Relaxed surfaces of TaVCo4 (F-43m)

Miller indices refer to the conventional cell with roughly a = 6.6 Å. A slab's termination, or an adsorbate's site, needn't be the most stable one. Unless it was free, the lattice is the bulk crystal's, which may come from another functional.

A (111) slab (12 Co, 3 Ta and 3 V atoms, net moment 24.1 μB), relaxed in r2SCAN with the first 6 atoms held:
18
Lattice="4.7057 0 0 -2.3529 4.0753 0 0 0 24.9874" pbc="T T F"
V 0 0 11.292
Co 2.353 1.358 11.768
Ta 0 2.717 12.253
Co 1.173 0.677 13.695
Co 3.533 0.677 13.695
Co 2.353 2.721 13.695
V 2.353 1.358 7.478
Co 0 2.717 7.861
Ta 0 0 8.484
Co -1.174 2.039 9.818
Co 1.174 2.039 9.818
Co 0 4.072 9.818
V 0 2.717 15.155
Co 0 0 15.586
Ta 2.353 1.358 16.113
Co 0 1.377 17.508
Co -1.161 3.387 17.508
Co 1.161 3.387 17.508

A (110) slab (20 Co, 5 Ta and 5 V atoms, net moment 33.7 μB), relaxed in r2SCAN with the first 12 atoms held:
30
Lattice="4.7057 0 0 0 6.6549 0 0 0 25.4918" pbc="T T F"
Ta 0 0 10.983
V 2.353 1.664 10.983
Co 1.173 4.157 10.983
Co 3.533 4.157 10.983
Co 0 2.498 12.156
Co 2.353 5.826 12.163
Co 1.18 0.829 13.336
Co 3.525 0.829 13.336
Ta 2.353 3.327 13.336
V 0 4.991 13.336
Co 0 2.498 14.516
Co 2.353 5.826 14.509
Co 0 2.943 7.544
Co 2.353 5.478 7.489
Co 1.171 0.782 8.495
Co 3.535 0.782 8.495
V 0 5.129 8.603
Ta 2.353 3.212 8.743
Co 0 2.44 9.774
Co 2.353 5.816 9.774
V 2.353 1.611 15.706
Co 1.167 4.178 15.663
Co 3.539 4.178 15.663
Ta 0 6.649 15.66
Co 0 2.578 16.959
Co 2.353 5.793 17.003
Ta 2.353 3.353 17.78
Co 1.206 0.9 17.941
Co 3.5 0.9 17.941
V 0 5.117 17.946

A (311) slab (24 Co, 6 Ta and 6 V atoms, net moment 40.8 μB), relaxed in r2SCAN with the first 12 atoms held:
36
Lattice="4.7057 0 0 -2.3529 7.8036 0 0 0 26.1859" pbc="T T F"
Ta 2.353 0.709 11.463
Co 1.173 3.191 11.716
Co 3.533 3.191 11.716
Co 2.353 7.092 11.71
V 0 5.675 11.965
Co 0 1.423 12.716
Ta 2.353 4.966 13.47
Co 0 3.545 13.716
Co -1.173 7.448 13.723
Co 1.173 7.448 13.723
V 2.353 2.128 13.971
Co 0 5.68 14.723
Ta 0 0.164 7.73
Co 1.127 2.688 7.661
Co 3.578 2.688 7.661
Co 0 6.137 7.692
V 2.353 4.983 7.991
Co 2.353 0.799 8.548
Ta 0 4.238 9.545
Co -1.16 6.789 9.637
Co 1.16 6.789 9.637
Co 2.353 2.871 9.675
V 0 1.447 10.018
Co 2.353 4.999 10.664
Ta 0 1.422 15.453
Co 2.353 0.003 15.734
Co 1.186 3.881 15.757
Co 3.52 3.881 15.757
V 2.353 6.403 15.963
Co 2.353 2.116 16.849
Ta 0 5.657 17.403
Co 1.183 0.291 17.81
Co 3.523 0.291 17.81
Co 2.353 4.222 17.812
V 0 2.731 17.858
Co 2.353 6.288 18.627

A (100) slab (32 Co, 8 Ta and 8 V atoms, net moment 60.4 μB), relaxed in r2SCAN with the first 14 atoms held:
48
Lattice="6.6549 0 0 0 6.6549 0 0 0 28.2098" pbc="T T F"
Ta 3.327 0 12.441
Ta 0 3.327 12.441
Co 0.829 0.829 13.27
Co 2.498 2.498 13.27
Co 4.157 4.157 13.27
Co 5.826 5.826 13.27
V 4.991 1.664 14.105
V 1.664 4.991 14.105
Co 2.498 0.829 14.94
Co 0.829 2.498 14.94
Co 5.826 4.157 14.94
Co 4.157 5.826 14.94
Ta 0 0 15.769
Ta 3.327 3.327 15.769
V 4.991 1.664 7.573
Co 2.515 0.914 8.259
Co 0.813 2.414 8.259
Co 5.741 4.14 8.259
Co 4.241 5.842 8.259
Ta 6.641 0.014 9.191
Ta 3.342 3.313 9.191
Co 0.847 4.174 9.829
Co 2.481 5.808 9.829
Co 4.157 0.829 9.936
Co 5.826 2.498 9.936
V 1.664 1.664 10.798
V 4.991 4.991 10.798
Co 5.825 0.83 11.616
Co 4.158 2.497 11.616
Co 2.49 4.165 11.59
Co 0.837 5.818 11.59
Co 4.165 0.837 16.62
Co 5.818 2.49 16.62
Co 0.83 4.158 16.594
Co 2.497 5.825 16.594
V 1.664 1.664 17.412
V 4.991 4.991 17.412
Co 2.498 4.157 18.273
Co 0.829 5.826 18.273
Co 5.808 0.847 18.381
Co 4.174 2.481 18.381
Ta 0.014 3.342 19.019
Ta 3.313 6.641 19.019
Co 0.914 0.813 19.951
Co 2.414 2.515 19.951
Co 4.14 4.241 19.951
Co 5.842 5.741 19.951
V 1.664 4.991 20.637

A (331) slab (28 Co, 7 Ta and 7 V atoms, net moment 44.3 μB), relaxed in r2SCAN with the first 16 atoms held:
42
Lattice="4.7057 0 0 2.3529 10.2559 0 0 0 25.3995" pbc="T T F"
Co 2.353 0.002 11.072
Co 3.533 5.125 11.077
Co 5.878 5.125 11.077
V 2.353 2.699 11.649
Co 2.353 7.021 11.843
Ta 4.706 1.08 12.03
Co 4.706 3.78 12.598
Co 3.525 8.904 12.603
Co 5.886 8.904 12.603
V 4.706 6.477 13.175
Co 2.353 0.543 13.369
Ta 2.353 4.858 13.557
Co 1.18 2.426 14.13
Co 3.525 2.426 14.13
Co 2.353 7.559 14.125
V 0 0 14.702
Ta 2.353 10.214 7.771
Co 4.706 2.888 8.032
Co 3.543 7.818 8.192
Co 5.869 7.818 8.192
V 4.706 5.436 8.628
Co 4.706 9.741 8.714
Ta 2.353 3.703 9.125
Co 2.353 6.299 9.418
Co 1.184 1.376 9.471
Co 3.521 1.376 9.471
V 2.353 9.143 10.132
Co 4.706 3.227 10.307
Ta 4.706 7.569 10.58
Co 4.706 4.29 14.966
Ta 4.706 8.629 15.091
Co 2.353 1.105 15.695
Co 3.52 6.154 15.743
Co 5.891 6.154 15.743
V 2.353 3.933 16.198
Ta 4.706 2.069 16.504
Co 2.353 8.07 16.523
Co 3.568 9.958 17.145
Co 5.843 9.958 17.145
Co 4.706 4.609 17.267
V 4.706 7.52 17.517
Co 2.353 2.125 17.757

A (211) slab (64 Co, 16 Ta and 16 V atoms, net moment 103.4 μB), relaxed in r2SCAN with the first 28 atoms held:
96
Lattice="9.4115 0 0 0 11.5267 0 0 0 25.7674" pbc="T T F"
Co 1.18 2.4 11.525
Co 3.525 2.4 11.525
Co 5.886 2.4 11.525
Co 8.231 2.4 11.525
Co 2.353 0.485 12.202
Co 7.059 0.485 12.202
V 2.353 4.803 12.202
V 7.059 4.803 12.202
Co 0 6.242 12.198
Co 4.706 6.242 12.198
Ta 2.353 7.684 12.202
Ta 7.059 7.684 12.202
Co 1.173 10.084 12.884
Co 3.533 10.084 12.884
Co 5.878 10.084 12.884
Co 8.239 10.084 12.884
V 0 0.961 13.561
V 4.706 0.961 13.561
Co 2.353 2.4 13.556
Co 7.059 2.4 13.556
Ta 0 3.842 13.561
Ta 4.706 3.842 13.561
Co 0 8.169 13.561
Co 4.706 8.169 13.561
Co 1.18 6.242 14.242
Co 3.525 6.242 14.242
Co 5.886 6.242 14.242
Co 8.231 6.242 14.242
Co 5.912 2.661 7.589
Co 8.205 2.661 7.589
Co 7.059 5.902 8.082
Co 2.353 5.984 8.116
Co 4.809 0.534 8.221
Co 9.308 0.534 8.221
V 0.014 4.868 8.261
V 4.692 4.868 8.261
Ta 0.018 7.813 8.41
Ta 4.687 7.813 8.41
Co 5.899 10.133 8.755
Co 8.218 10.133 8.755
Co 1.197 10.178 8.754
Co 3.509 10.178 8.754
V 7.059 0.963 9.426
Co 0.106 2.478 9.392
Co 4.599 2.478 9.392
Co 2.353 8.194 9.377
Co 7.059 8.161 9.365
V 2.353 0.927 9.514
Ta 2.353 3.824 9.628
Ta 7.059 3.794 9.618
Co 1.19 6.278 10.14
Co 3.516 6.278 10.14
Co 5.891 6.276 10.113
Co 8.226 6.276 10.113
Ta 4.721 0.028 10.831
Ta 9.396 0.028 10.831
Co 0.007 4.347 10.834
Co 4.699 4.347 10.834
Co 2.353 10.103 10.834
Co 7.059 10.103 10.829
V 0.001 8.679 10.873
V 4.705 8.679 10.873
Co 2.353 4.341 14.935
Co 7.059 4.34 14.934
Co 0 10.104 14.933
Co 4.706 10.104 14.933
Ta 2.353 11.521 14.914
Ta 7.059 11.52 14.914
V 2.353 8.635 14.97
V 7.059 8.635 14.967
Co 1.159 2.416 15.637
Co 3.547 2.416 15.637
Co 5.864 2.416 15.637
Co 8.253 2.416 15.637
V 0 4.798 16.049
V 4.705 4.798 16.049
Ta 0 7.709 16.239
Ta 4.706 7.709 16.239
Co 0.001 0.575 16.432
Co 4.705 0.575 16.432
Co 2.353 6.233 16.421
Co 7.059 6.232 16.421
Co 1.221 10.146 16.937
Co 3.485 10.146 16.937
Co 5.927 10.146 16.936
Co 8.191 10.146 16.936
V 7.059 1.15 17.495
V 2.353 1.152 17.494
Ta 2.353 4.037 17.512
Ta 7.059 4.034 17.509
Co 2.353 8.129 17.548
Co 7.059 8.128 17.548
Co 0.001 2.879 17.655
Co 4.704 2.879 17.655
Co 0 5.607 17.917
Co 4.706 5.607 17.917

A (210) slab (28 Co, 7 Ta and 7 V atoms, net moment 45.4 μB), relaxed in r2SCAN with the first 15 atoms held:
42
Lattice="6.6549 0 0 -3.3275 7.4404 0 0 0 24.9482" pbc="T T F"
Co 0.829 3.347 10.795
Co 2.498 7.065 10.799
Ta 0 5.952 11.17
Co 4.157 1.117 11.546
Co 2.498 4.84 11.541
V -1.664 3.72 11.914
Co 2.498 2.6 12.287
Co -2.498 6.323 12.283
Ta 0 1.488 12.658
Co 2.498 0.376 13.029
Co 0.829 4.093 13.034
V 1.664 6.696 13.402
Co 4.157 1.859 13.771
Co -0.829 5.577 13.776
Ta 3.327 4.464 14.146
V 5.044 2.298 7.639
Co 3.725 4.712 7.901
Co 2.517 1.245 8.019
Ta 0.092 0.071 8.421
Co 0.894 2.711 8.476
Co -0.824 6.329 8.554
V 1.509 5.209 8.921
Co 4.248 0.279 9.163
Co -0.817 4.117 9.23
Ta 3.363 2.922 9.756
Co 4.14 5.554 9.991
Co -0.793 1.872 10.052
V 1.72 0.726 10.445
Co -0.834 3.323 14.523
Co -2.486 7.045 14.541
V 1.705 2.236 14.897
Co 0.797 4.848 15.319
Co 5.836 1.067 15.364
Ta 3.362 0.067 15.557
Co 4.25 2.618 16.149
Co 2.46 6.303 16.101
V -1.806 5.188 16.374
Co 2.544 4.056 16.692
Co 0.92 0.225 16.822
Ta 0.056 2.955 16.878
Co 2.374 1.821 17.318
Co 0.449 5.703 17.406
